Relaxed structures from a DFT study of these cases:
- tricarbonyl(trimethylenemethane)ruthenium adsorbed on a full inhibitor layer of butanethiol (bound by BuSH + OH* → C4H9S* + H2O; 3.1 per nm²) on amorphous Ta2O5 with 4.7 OH per nm²
- the reaction O-H* + Ru(tmm)(CO)3 → O-Ru(CO)3(tmm·H)* (Ru(tmm)(CO)3 = tricarbonyl(trimethylenemethane)ruthenium) at a full inhibitor layer of butanethiol (bound by BuSH + OH* → C4H9S* + H2O; 3.1 per nm²) on amorphous Ta2O5 with 4.7 OH per nm²
- the reaction Ru(tmm)(CO)3 → Ru(tmm)(CO)2* + CO (Ru(tmm)(CO)3 = tricarbonyl(trimethylenemethane)ruthenium) at a full inhibitor layer of butanethiol (bound by BuSH + OH* → C4H9S* + H2O; 3.1 per nm²) on amorphous Ta2O5 with 4.7 OH per nm²
- the reaction [C4H9S]* + Ru(tmm)(CO)3 → [C4H9S]Ru(tmm)(CO)2* + CO (Ru(tmm)(CO)3 = tricarbonyl(trimethylenemethane)ruthenium) at a full inhibitor layer of butanethiol (bound by BuSH + OH* → C4H9S* + H2O; 3.1 per nm²) on amorphous Ta2O5 with 4.7 OH per nm²
- tricarbonyl(trimethylenemethane)ruthenium adsorbed on a full inhibitor layer of butanethiol (bound by BuSH + OH* → C4H9S* + H2O; 3.1 per nm²), less one molecule per cell, on amorphous Ta2O5 with 4.7 OH per nm²
- the reaction O-H* + Ru(tmm)(CO)3 → O-Ru(CO)3(tmm·H)* (Ru(tmm)(CO)3 = tricarbonyl(trimethylenemethane)ruthenium) at a full inhibitor layer of butanethiol (bound by BuSH + OH* → C4H9S* + H2O; 3.1 per nm²), less one molecule per cell, on amorphous Ta2O5 with 4.7 OH per nm²
- the reaction [C4H9S]* + Ru(tmm)(CO)3 → [C4H9S]Ru(tmm)(CO)2* + CO (Ru(tmm)(CO)3 = tricarbonyl(trimethylenemethane)ruthenium) at a full inhibitor layer of butanethiol (bound by BuSH + OH* → C4H9S* + H2O; 3.1 per nm²), less one molecule per cell, on amorphous Ta2O5 with 4.7 OH per nm²
- the reaction Ru(tmm)(CO)3 → Ru(tmm)(CO)2* + CO (Ru(tmm)(CO)3 = tricarbonyl(trimethylenemethane)ruthenium) at a full inhibitor layer of butanethiol (bound by BuSH + OH* → C4H9S* + H2O; 3.1 per nm²), less one molecule per cell, on amorphous Ta2O5 with 4.7 OH per nm²

They can include metastable forms and reference structures, such as a clean host or a free molecule. Learned potentials proposed many of the starting structures, and made any amorphous part.

A slab (C16H44O62S4Ta24), relaxed in r2SCAN+rVV10 with the first 49 atoms held:
150
Lattice="11.1278 0 0 -0.443 11.4116 0 0 0 30" pbc="T T F"
H 3.724 9.519 6
H 2.882 7.387 6.176
O 2.842 9.295 6.318
O 2.924 6.495 6.567
H 0.595 9.244 6.573
H 1.854 0.684 7.546
O 0.745 9.534 7.479
H 6.773 5.905 7.679
O 9.882 7.999 7.74
O 7.698 6.181 7.752
O 4.599 10.291 7.785
O 2.536 0.328 8.125
O 4.84 5.154 8.054
Ta 2.679 9.712 8.248
Ta 3.183 6.081 8.387
O 7.596 0.341 8.471
O 9.711 10.951 8.577
H 5.228 4.593 8.747
O 1.61 5.16 8.701
O 10.525 2.332 8.774
O 10.202 5.142 8.752
Ta 9.133 6.652 8.841
O 3.209 7.957 8.753
Ta 5.841 0.005 9.033
O 1.934 2.64 8.963
Ta 10.502 9.309 9.037
O 4.866 1.625 9.154
Ta 9.224 1.087 9.33
Ta 0.371 3.85 9.551
O 7.918 2.576 9.663
O 1.227 9.525 9.707
Ta 3.028 1.444 9.814
O 8.508 8.423 9.819
O 3.427 10.754 9.916
O -0.254 7.551 10.129
O 3.652 5.793 10.381
O 8.093 5.995 10.474
O 5.946 4.169 10.618
O 5.814 10.594 10.649
Ta 7.89 4.029 10.814
O 9.86 3.814 10.904
O 9.649 0.663 11.041
O 5.704 8.032 10.97
O 10.435 9.963 11.014
O 1.763 1.004 11.234
O 3.557 2.826 11.165
O 1.224 3.877 11.188
Ta 7.494 7.897 11.373
O 2.809 8.551 11.393
Ta 4.315 4.611 11.555
Ta 0.805 8.422 11.565
Ta 4.367 9.518 11.558
Ta -0.222 11.395 12.23
O 1.301 6.81 12.515
O 7.652 9.388 12.505
O 3.762 11.151 12.527
O -0.049 2.025 12.569
O 7.993 3.505 12.586
Ta 1.946 2.714 12.711
O 10.222 8.059 12.72
O 1.012 9.978 12.715
O 5.356 5.552 12.867
Ta 10.005 3.569 12.99
O 2.913 4.603 12.957
O 9.939 5.402 13.024
O 7.702 6.803 13.002
O 4.865 8.957 13.294
O 3.574 2.256 13.645
O 9.688 10.989 13.636
O 1.615 0.86 13.766
O 0.773 3.925 13.837
Ta 3.466 0.362 14.083
Ta 1.709 5.795 14.106
Ta 9.625 7.02 14.101
Ta 8.128 10.177 14.216
O 7.435 0.271 14.284
Ta 6.489 5.909 14.31
O 3.027 7.149 14.528
O 9.367 3.101 14.769
O 0.117 6.597 14.954
Ta 4.152 8.533 15.043
O 8.652 8.46 14.974
O 3.006 10.035 15.025
O 6.287 4.226 15.177
O 8.313 5.666 15.19
O 4.911 0.782 15.341
O 5.639 7.146 15.315
O 6.113 9.701 15.502
Ta 8.008 3.767 15.875
Ta 6.588 0.425 16.071
H 0.467 3.601 16.143
S 2.488 4.939 16.268
H 6.397 9.169 16.259
H 1.375 1.278 16.38
H 2.973 2.043 16.456
O 7.273 2.139 16.502
S 8.634 11.053 16.601
H 10.551 8.923 16.914
C 1.086 3.98 16.958
C 2.143 1.661 17.065
H 8.075 8.822 17.35
H 2.526 11.085 17.424
H 0.487 4.692 17.529
S 3.92 8.54 17.499
H 5.865 7.103 17.637
C 8.7 9.63 17.742
C 1.551 2.832 17.839
O 5.612 11.173 17.754
H 0.893 7.081 17.901
C 10.127 9.128 17.902
H 5.05 10.378 17.911
C 2.629 0.548 17.982
S 8.677 4.472 18.018
H 9.439 2.179 18.246
H 4.431 6.355 18.328
H 9.538 7.106 18.293
C 5.003 7.284 18.282
H -0.382 9.916 18.346
H 0.685 2.466 18.407
H 1.826 0.218 18.648
H 3.462 0.886 18.604
H 2.277 3.197 18.575
C 10.183 7.864 18.75
H 8.278 9.964 18.693
C 8.898 2.865 18.901
C 0.468 7.313 18.881
H 7.906 2.447 19.075
H 1.133 8.037 19.357
H 0.481 6.398 19.479
H 5.963 8.708 19.574
H 7.246 6.561 19.667
C 5.45 7.743 19.66
H 9.761 8.067 19.742
H 10.607 3.579 19.993
H 10.454 1.082 20.203
C 9.656 3.077 20.198
C 6.384 6.734 20.32
H 4.574 7.916 20.294
H 5.874 5.769 20.407
C 9.918 1.744 20.893
H 9.087 3.741 20.857
H 8.961 1.254 21.106
H 7.401 8.144 21.614
C 6.862 7.197 21.689
H 0.567 2.349 21.974
H 7.534 6.469 22.146
C 10.718 1.905 22.177
H 6.021 7.35 22.37
H 10.883 0.944 22.666
H 10.199 2.555 22.884

A slab (C23H50O65RuS4Ta24), relaxed in r2SCAN+rVV10 with the first 49 atoms held:
167
Lattice="11.1278 0 0 -0.443 11.4116 0 0 0 32.5" pbc="T T F"
H 3.724 9.519 6
H 2.882 7.387 6.176
O 2.842 9.295 6.318
O 2.924 6.495 6.567
H 0.595 9.244 6.573
H 1.854 0.684 7.546
O 0.745 9.534 7.479
H 6.773 5.905 7.679
O 9.882 7.999 7.74
O 7.698 6.181 7.752
O 4.599 10.291 7.785
O 2.536 0.328 8.125
O 4.84 5.154 8.054
Ta 2.679 9.712 8.248
Ta 3.183 6.081 8.387
O 7.596 0.341 8.471
O 9.711 10.951 8.577
H 5.228 4.593 8.747
O 1.61 5.16 8.701
O 10.525 2.332 8.774
O 10.202 5.142 8.752
Ta 9.133 6.652 8.841
O 3.209 7.957 8.753
Ta 5.841 0.005 9.033
O 1.934 2.64 8.963
Ta 10.502 9.309 9.037
O 4.866 1.625 9.154
Ta 9.224 1.087 9.33
Ta 0.371 3.85 9.551
O 7.918 2.576 9.663
O 1.227 9.525 9.707
Ta 3.028 1.444 9.814
O 8.508 8.423 9.819
O 3.427 10.754 9.916
O -0.254 7.551 10.129
O 3.652 5.793 10.381
O 8.093 5.995 10.474
O 5.946 4.169 10.618
O 5.814 10.594 10.649
Ta 7.89 4.029 10.814
O 9.86 3.814 10.904
O 9.649 0.663 11.041
O 5.704 8.032 10.97
O 10.435 9.963 11.014
O 1.763 1.004 11.234
O 3.557 2.826 11.165
O 1.224 3.877 11.188
Ta 7.494 7.897 11.373
O 2.809 8.551 11.393
Ta 4.315 4.609 11.554
Ta 0.805 8.42 11.562
Ta 4.367 9.522 11.553
Ta -0.219 11.391 12.233
O 1.292 6.803 12.504
O 7.648 9.392 12.511
O 3.777 11.169 12.522
O -0.048 2.023 12.58
O 7.992 3.495 12.586
Ta 1.945 2.718 12.714
O 10.21 8.046 12.703
O 0.999 9.966 12.722
O 5.354 5.531 12.874
Ta 9.998 3.559 13.005
O 2.907 4.604 12.955
O 9.945 5.391 13.012
O 7.687 6.799 12.993
O 4.892 8.977 13.279
O 3.582 2.273 13.649
O 9.682 10.994 13.646
O 1.635 0.848 13.75
O 0.778 3.919 13.854
Ta 3.487 0.378 14.082
Ta 1.706 5.797 14.095
Ta 9.621 7.005 14.087
Ta 8.127 10.175 14.223
O 7.441 0.295 14.335
Ta 6.486 5.899 14.317
O 3.045 7.163 14.448
O 9.36 3.105 14.787
O 0.114 6.589 14.944
O 8.649 8.453 14.946
Ta 4.155 8.53 15.014
O 3.023 10.039 14.971
O 8.306 5.651 15.146
O 6.285 4.209 15.195
O 5.64 7.141 15.322
O 4.917 0.789 15.389
O 6.087 9.697 15.506
Ta 7.995 3.756 15.902
H 2.32 2.179 15.959
Ta 6.602 0.421 16.097
H 0.629 1.804 16.229
H 6.39 9.154 16.249
S 2.564 5.059 16.268
H 0.315 4.194 16.544
O 7.311 2.116 16.584
S 8.592 10.948 16.642
H 1.311 11.094 16.57
C 1.604 1.855 16.726
C 1.184 4.295 17.198
H 8.21 8.621 17.181
C 1.976 0.486 17.276
H 10.637 8.897 17.307
S 3.804 8.591 17.45
H 3.039 0.427 17.523
H 4.889 6.439 17.524
C 8.613 9.476 17.729
C 1.565 2.944 17.786
H 4.941 10.282 17.772
O 5.551 11.078 17.784
S 8.644 4.762 17.914
H 0.924 5.013 17.979
H 1.41 0.268 18.185
C 10.035 9.187 18.177
H 2.532 3.02 18.298
C 4.725 7.224 18.261
H 0.83 2.672 18.554
H 9.764 2.733 18.627
H 5.694 7.609 18.591
H 7.963 9.7 18.576
H 10.478 10.103 18.575
H 0.938 7.389 18.689
H 4.985 2.3 18.932
H 9.573 7.203 18.877
H 2.967 6.311 19.046
C 9.131 3.468 19.126
C 10.097 8.094 19.238
H 4.954 4.806 19.398
C 3.922 6.684 19.429
H 8.226 2.961 19.46
H 3.544 0.347 19.568
C 0.409 7.74 19.579
C 5.552 2.13 19.844
H 10.737 4.684 19.868
H 0.954 8.613 19.95
Ru 6.364 0.04 19.974
C 8.221 0.301 19.962
O 9.366 0.406 20.081
H 6.223 2.928 20.138
C 4.657 5.555 20.14
H 3.692 7.489 20.135
H 9.562 8.43 20.133
C 9.861 4.16 20.267
H 0.468 6.961 20.343
C 4.16 0.232 20.451
H 5.581 5.944 20.582
C 6.088 9.684 20.581
H 9.211 4.933 20.692
H 2.903 4.45 20.763
C 4.992 1.306 20.866
H 10.958 2.432 20.937
O 6.177 8.642 21.068
C 3.792 4.905 21.211
H 3.371 10.933 21.19
C 10.303 3.198 21.363
H 4.328 4.118 21.744
H 9.433 2.663 21.756
C 5.946 0.94 21.889
H 3.457 5.643 21.944
H 0.774 4.455 22.118
H 6.674 1.68 22.201
C -0.109 3.93 22.49
H 5.633 0.246 22.66
H 10.364 4.671 22.954
H 0.219 3.24 23.268
O 10.557 10.364 25.433
C 9.829 9.798 26.078

A slab (C22H50O64RuS4Ta24), relaxed in r2SCAN+rVV10 with the first 49 atoms held:
165
Lattice="11.1278 0 0 -0.443 11.4116 0 0 0 32.5" pbc="T T F"
H 3.724 9.519 6
H 2.882 7.387 6.176
O 2.842 9.295 6.318
O 2.924 6.495 6.567
H 0.595 9.244 6.573
H 1.854 0.684 7.546
O 0.745 9.534 7.479
H 6.773 5.905 7.679
O 9.882 7.999 7.74
O 7.698 6.181 7.752
O 4.599 10.291 7.785
O 2.536 0.328 8.125
O 4.84 5.154 8.054
Ta 2.679 9.712 8.248
Ta 3.183 6.081 8.387
O 7.596 0.341 8.471
O 9.711 10.951 8.577
H 5.228 4.593 8.747
O 1.61 5.16 8.701
O 10.525 2.332 8.774
O 10.202 5.142 8.752
Ta 9.133 6.652 8.841
O 3.209 7.957 8.753
Ta 5.841 0.005 9.033
O 1.934 2.64 8.963
Ta 10.502 9.309 9.037
O 4.866 1.625 9.154
Ta 9.224 1.087 9.33
Ta 0.371 3.85 9.551
O 7.918 2.576 9.663
O 1.227 9.525 9.707
Ta 3.028 1.444 9.814
O 8.508 8.423 9.819
O 3.427 10.754 9.916
O -0.254 7.551 10.129
O 3.652 5.793 10.381
O 8.093 5.995 10.474
O 5.946 4.169 10.618
O 5.814 10.594 10.649
Ta 7.89 4.029 10.814
O 9.86 3.814 10.904
O 9.649 0.663 11.041
O 5.704 8.032 10.97
O 10.435 9.963 11.014
O 1.763 1.004 11.234
O 3.557 2.826 11.165
O 1.224 3.877 11.188
Ta 7.494 7.897 11.373
O 2.809 8.551 11.393
Ta 4.315 4.609 11.554
Ta 0.805 8.42 11.561
Ta 4.367 9.522 11.553
Ta -0.219 11.391 12.233
O 1.293 6.804 12.504
O 7.648 9.392 12.511
O 3.779 11.169 12.523
O -0.048 2.023 12.58
O 7.993 3.495 12.586
Ta 1.945 2.719 12.715
O 10.21 8.046 12.703
O 0.999 9.966 12.722
O 5.354 5.531 12.875
Ta 9.998 3.559 13.005
O 2.907 4.604 12.954
O 9.945 5.391 13.011
O 7.686 6.798 12.993
O 4.891 8.976 13.279
O 9.683 10.994 13.645
O 1.636 0.848 13.749
O 3.582 2.274 13.65
O 0.777 3.919 13.855
Ta 3.488 0.378 14.083
Ta 1.705 5.798 14.096
Ta 9.621 7.005 14.087
Ta 8.128 10.175 14.223
O 7.444 0.297 14.333
Ta 6.486 5.899 14.317
O 3.044 7.165 14.449
O 9.361 3.106 14.787
O 0.114 6.589 14.945
O 8.649 8.453 14.946
Ta 4.156 8.53 15.015
O 3.024 10.04 14.973
O 8.305 5.653 15.145
O 6.286 4.21 15.196
O 5.639 7.141 15.323
O 4.919 0.791 15.387
O 6.09 9.699 15.504
H 2.301 2.176 15.949
Ta 7.996 3.758 15.903
Ta 6.605 0.423 16.095
H 0.613 1.809 16.242
H 6.393 9.156 16.246
S 2.568 5.056 16.264
O 7.312 2.118 16.584
H 0.319 4.195 16.555
S 8.595 10.95 16.64
H 1.286 11.093 16.561
C 1.595 1.853 16.726
C 1.193 4.294 17.203
H 8.212 8.623 17.184
C 1.967 0.481 17.267
H 10.638 8.891 17.33
H 3.033 0.414 17.501
H 4.878 6.435 17.529
S 3.806 8.593 17.452
C 8.612 9.48 17.732
C 1.575 2.942 17.787
H 4.946 10.281 17.772
O 5.554 11.079 17.78
S 8.65 4.771 17.909
H 0.941 5.012 17.986
H 1.411 0.264 18.184
C 10.03 9.192 18.192
H 2.55 3.014 18.285
C 4.717 7.22 18.266
H 0.85 2.673 18.566
H 9.787 2.757 18.635
H 5.687 7.598 18.6
H 7.956 9.707 18.573
H 10.473 10.112 18.583
H 0.921 7.384 18.737
H 4.996 2.304 18.92
H 9.553 7.221 18.919
H 2.952 6.315 19.039
C 9.144 3.487 19.129
C 10.082 8.113 19.268
H 4.932 4.805 19.414
C 3.905 6.685 19.43
H 8.244 2.972 19.463
H 3.559 0.347 19.559
C 0.391 7.755 19.618
C 5.56 2.14 19.834
H 10.735 4.724 19.87
Ru 6.381 0.049 19.963
C 8.237 0.319 19.953
H 0.941 8.632 19.973
O 9.38 0.434 20.078
H 6.23 2.939 20.126
H 3.671 7.493 20.132
C 4.628 5.555 20.151
H 9.548 8.463 20.158
C 9.863 4.193 20.268
C 4.178 0.235 20.44
H 0.444 6.991 20.397
H 5.546 5.941 20.607
C 6.116 9.693 20.564
H 2.857 4.462 20.749
H 9.203 4.963 20.685
C 5.006 1.313 20.855
H 10.979 2.486 20.963
O 6.223 8.643 21.033
C 3.745 4.906 21.209
H 3.392 10.936 21.182
C 10.309 3.246 21.376
H 4.269 4.112 21.744
H 9.442 2.702 21.765
C 5.963 0.949 21.877
H 3.407 5.643 21.941
H 0.76 4.526 22.135
H 6.689 1.692 22.187
C -0.124 4 22.503
H 5.654 0.257 22.651
H 10.336 4.743 22.946
H 0.199 3.323 23.296

A slab (C23H50O65RuS4Ta24), relaxed in r2SCAN+rVV10 with the first 49 atoms held:
167
Lattice="11.1278 0 0 -0.443 11.4116 0 0 0 32.5" pbc="T T F"
H 3.724 9.519 6
H 2.882 7.387 6.176
O 2.842 9.295 6.318
O 2.924 6.495 6.567
H 0.595 9.244 6.573
H 1.854 0.684 7.546
O 0.745 9.534 7.479
H 6.773 5.905 7.679
O 9.882 7.999 7.74
O 7.698 6.181 7.752
O 4.599 10.291 7.785
O 2.536 0.328 8.125
O 4.84 5.154 8.054
Ta 2.679 9.712 8.248
Ta 3.183 6.081 8.387
O 7.596 0.341 8.471
O 9.711 10.951 8.577
H 5.228 4.593 8.747
O 1.61 5.16 8.701
O 10.525 2.332 8.774
O 10.202 5.142 8.752
Ta 9.133 6.652 8.841
O 3.209 7.957 8.753
Ta 5.841 0.005 9.033
O 1.934 2.64 8.963
Ta 10.502 9.309 9.037
O 4.866 1.625 9.154
Ta 9.224 1.087 9.33
Ta 0.371 3.85 9.551
O 7.918 2.576 9.663
O 1.227 9.525 9.707
Ta 3.028 1.444 9.814
O 8.508 8.423 9.819
O 3.427 10.754 9.916
O -0.254 7.551 10.129
O 3.652 5.793 10.381
O 8.093 5.995 10.474
O 5.946 4.169 10.618
O 5.814 10.594 10.649
Ta 7.89 4.029 10.814
O 9.86 3.814 10.904
O 9.649 0.663 11.041
O 5.704 8.032 10.97
O 10.435 9.963 11.014
O 1.763 1.004 11.234
O 3.557 2.826 11.165
O 1.224 3.877 11.188
Ta 7.494 7.897 11.373
O 2.809 8.551 11.393
Ta 4.322 4.618 11.562
Ta 0.799 8.427 11.57
Ta 4.369 9.514 11.589
Ta 0.223 0 12.215
O -0.052 2.034 12.547
O 1.291 6.823 12.514
O 7.72 9.395 12.458
O 3.79 11.162 12.521
O 7.999 3.485 12.584
Ta 1.946 2.725 12.698
O 1.01 10.003 12.706
O 10.226 8.102 12.759
O 2.896 4.611 12.928
O 9.935 5.427 12.945
O 5.34 5.549 12.904
Ta 10.018 3.577 12.986
O 7.675 6.798 12.988
O 4.811 8.952 13.373
O 3.581 2.278 13.621
O 9.685 11.121 13.666
O 1.614 0.892 13.778
O 0.764 3.928 13.814
Ta 3.466 0.389 14.065
Ta 1.702 5.773 14.102
Ta 9.633 6.967 14.073
Ta 8.236 10.091 14.195
Ta 6.458 5.971 14.349
O 6.68 11.107 14.346
O 2.984 7.107 14.601
O 9.418 3.206 14.772
O 8.544 8.38 14.928
O 0.089 6.526 14.96
O 2.914 10.041 14.96
Ta 4.053 8.558 15.114
O 8.311 5.662 15.159
O 6.234 4.319 15.274
O 5.627 7.249 15.326
O 4.818 0.811 15.387
C 0.272 9.761 15.736
Ta 7.975 3.768 15.86
Ta 6.477 0.332 16.115
O 7.336 2.027 16.083
H 1.627 2.512 16.185
S 2.482 4.773 16.172
O 5.366 9.752 16.274
H 0.329 3.691 16.378
O 0.642 10.502 16.501
C 1.345 3.441 16.69
S 8.434 10.824 16.658
H 9.897 8.207 17.03
H 4.422 6.074 17.19
H 5.115 9.547 17.192
H 7.502 8.686 17.282
S 3.186 8.079 17.56
O 3.194 0.764 17.718
C 8.235 9.354 17.739
O 6.179 0.389 17.975
H 10.732 6.119 17.997
C 4.354 6.748 18.042
C 9.555 8.647 17.97
S 8.491 4.204 18.101
C 1.432 3.288 18.196
H 5.341 7.189 18.211
H 0.842 1.218 18.273
H 10.311 9.378 18.257
C 3.042 11.229 18.306
H 10.651 2.352 18.45
H 2.475 3.112 18.477
H 6.681 2.657 18.636
H 4.674 4.094 18.597
H 5.239 11.268 18.619
C 0.56 2.167 18.737
H 1.134 4.232 18.664
H 7.826 9.742 18.672
H 8.563 6.957 18.873
H 8.685 1.237 19.007
C 10.689 6.634 18.96
H 0.497 7.19 19.048
C 9.471 7.55 19.026
H 2.841 5.685 19.117
C 7.534 3.046 19.188
C 3.886 5.977 19.256
Ru 3.295 9.732 19.431
C 4.75 4.747 19.475
H 5.793 5.073 19.527
H 10.665 5.873 19.744
H 0.542 9.062 19.741
C 8.372 1.939 19.786
C 5.103 9.385 19.827
H 0.712 10.888 19.857
H 7.165 3.701 19.976
H 9.379 8.002 20.02
C 1.144 9.911 20.028
H 3.934 6.616 20.14
H 9.276 2.366 20.223
C 0.686 2.077 20.251
O 6.14 9.126 20.271
H 6.691 0.761 20.457
H 1.727 1.909 20.538
H 0.09 1.267 20.675
H 0.37 3.011 20.726
H 3.313 3.706 20.711
C 4.368 3.986 20.736
H 8.38 10.816 20.777
C 7.603 1.196 20.878
H 4.952 3.07 20.855
H 2.054 7.585 20.875
C 2.071 9.734 21.101
H 3.06 0.424 21.191
C 2.657 8.435 21.167
C 2.972 10.822 21.322
C 8.452 0.109 21.525
H 7.278 1.912 21.642
H 4.523 4.601 21.627
H 3.428 8.245 21.904
H 9.317 0.541 22.034
H 3.774 10.695 22.04
H 7.437 10.949 22.257

A slab (C22H50O64RuS4Ta24), relaxed in r2SCAN+rVV10 with the first 49 atoms held:
165
Lattice="11.1278 0 0 -0.443 11.4116 0 0 0 32.5" pbc="T T F"
H 3.724 9.519 6
H 2.882 7.387 6.176
O 2.842 9.295 6.318
O 2.924 6.495 6.567
H 0.595 9.244 6.573
H 1.854 0.684 7.546
O 0.745 9.534 7.479
H 6.773 5.905 7.679
O 9.882 7.999 7.74
O 7.698 6.181 7.752
O 4.599 10.291 7.785
O 2.536 0.328 8.125
O 4.84 5.154 8.054
Ta 2.679 9.712 8.248
Ta 3.183 6.081 8.387
O 7.596 0.341 8.471
O 9.711 10.951 8.577
H 5.228 4.593 8.747
O 1.61 5.16 8.701
O 10.525 2.332 8.774
O 10.202 5.142 8.752
Ta 9.133 6.652 8.841
O 3.209 7.957 8.753
Ta 5.841 0.005 9.033
O 1.934 2.64 8.963
Ta 10.502 9.309 9.037
O 4.866 1.625 9.154
Ta 9.224 1.087 9.33
Ta 0.371 3.85 9.551
O 7.918 2.576 9.663
O 1.227 9.525 9.707
Ta 3.028 1.444 9.814
O 8.508 8.423 9.819
O 3.427 10.754 9.916
O -0.254 7.551 10.129
O 3.652 5.793 10.381
O 8.093 5.995 10.474
O 5.946 4.169 10.618
O 5.814 10.594 10.649
Ta 7.89 4.029 10.814
O 9.86 3.814 10.904
O 9.649 0.663 11.041
O 5.704 8.032 10.97
O 10.435 9.963 11.014
O 1.763 1.004 11.234
O 3.557 2.826 11.165
O 1.224 3.877 11.188
Ta 7.494 7.897 11.373
O 2.809 8.551 11.393
Ta 4.322 4.615 11.56
Ta 0.8 8.428 11.566
Ta 4.367 9.515 11.592
Ta 0.226 0.001 12.212
O -0.056 2.038 12.541
O 1.294 6.816 12.501
O 7.719 9.395 12.455
O 3.756 11.152 12.532
O 7.998 3.488 12.585
Ta 1.942 2.72 12.7
O 10.228 8.098 12.75
O 1.009 9.998 12.71
O 2.899 4.604 12.93
O 9.94 5.426 12.945
O 5.345 5.53 12.911
Ta 10.015 3.576 12.987
O 7.676 6.8 12.992
O 4.806 8.968 13.38
O 3.56 2.256 13.634
O 9.691 11.118 13.655
O 1.589 0.887 13.777
O 0.762 3.929 13.815
Ta 3.431 0.359 14.082
Ta 1.702 5.774 14.089
Ta 9.629 6.969 14.067
Ta 8.237 10.11 14.189
O 6.689 11.137 14.336
Ta 6.461 5.966 14.352
O 2.994 7.102 14.583
O 9.413 3.206 14.774
O 0.098 6.562 14.947
O 8.577 8.406 14.929
O 2.873 10.024 15.005
Ta 4.045 8.557 15.118
O 8.32 5.668 15.163
O 6.242 4.338 15.317
O 5.632 7.257 15.31
O 4.82 0.799 15.365
Ta 7.992 3.778 15.88
Ta 6.474 0.347 16.107
O 7.328 2.047 16.097
H 1.57 2.528 16.076
S 2.474 4.774 16.166
O 5.399 9.755 16.253
H 0.322 3.716 16.448
S 8.501 10.908 16.615
C 1.352 3.423 16.665
H 10.146 8.41 16.809
H 4.497 6.006 17.122
H 5.213 9.515 17.177
H 7.731 8.738 17.316
O 2.987 0.425 17.469
H -0.142 6.174 17.642
S 3.273 7.991 17.551
C 8.479 9.436 17.699
C 9.838 8.765 17.795
O 6.127 0.424 17.96
C 4.448 6.659 17.991
C 1.538 3.16 18.146
S 8.571 4.2 18.113
H 5.44 7.093 18.148
H 10.594 9.493 18.103
H 0.785 1.139 18.183
C 2.96 11.027 18.177
H 2.578 2.878 18.335
H 4.553 3.968 18.337
H 10.705 2.371 18.459
C -0.154 6.647 18.628
H 8.862 7.024 18.593
H 5.155 11.313 18.589
C 0.606 2.091 18.691
H 6.781 2.643 18.678
H 1.362 4.094 18.692
H 0.799 7.172 18.72
H 8.151 9.794 18.674
C 9.784 7.588 18.768
H 8.8 1.228 19.014
H 2.931 5.65 19.121
C 7.643 3.032 19.216
C 4.778 4.545 19.242
H 5.842 4.785 19.189
C 4.004 5.852 19.193
H -0.188 5.855 19.38
Ru 3.381 9.644 19.399
C 5.222 9.382 19.703
C 8.485 1.921 19.801
H 9.71 7.969 19.794
H 0.676 8.855 19.872
H 7.287 3.683 20.015
H 0.775 10.688 19.971
H 4.174 6.421 20.11
O 6.291 9.169 20.09
C 1.259 9.731 20.118
C 0.791 1.937 20.193
H 9.388 2.343 20.245
H 6.809 0.724 20.441
H 1.83 1.691 20.425
H 4.959 2.74 20.444
C 4.478 3.721 20.486
H 0.16 1.153 20.615
H 3.403 3.559 20.591
H 0.559 2.872 20.712
H 8.499 10.795 20.793
C 7.708 1.166 20.88
H 2.329 7.459 20.915
C 2.256 9.608 21.135
H 3.144 0.322 21.186
C 2.907 8.338 21.17
C 3.113 10.74 21.298
H 4.826 4.226 21.392
C 8.555 0.084 21.536
H 7.364 1.876 21.641
H 3.727 8.187 21.863
H 3.961 10.657 21.969
H 9.409 0.52 22.06
H 7.533 10.918 22.258
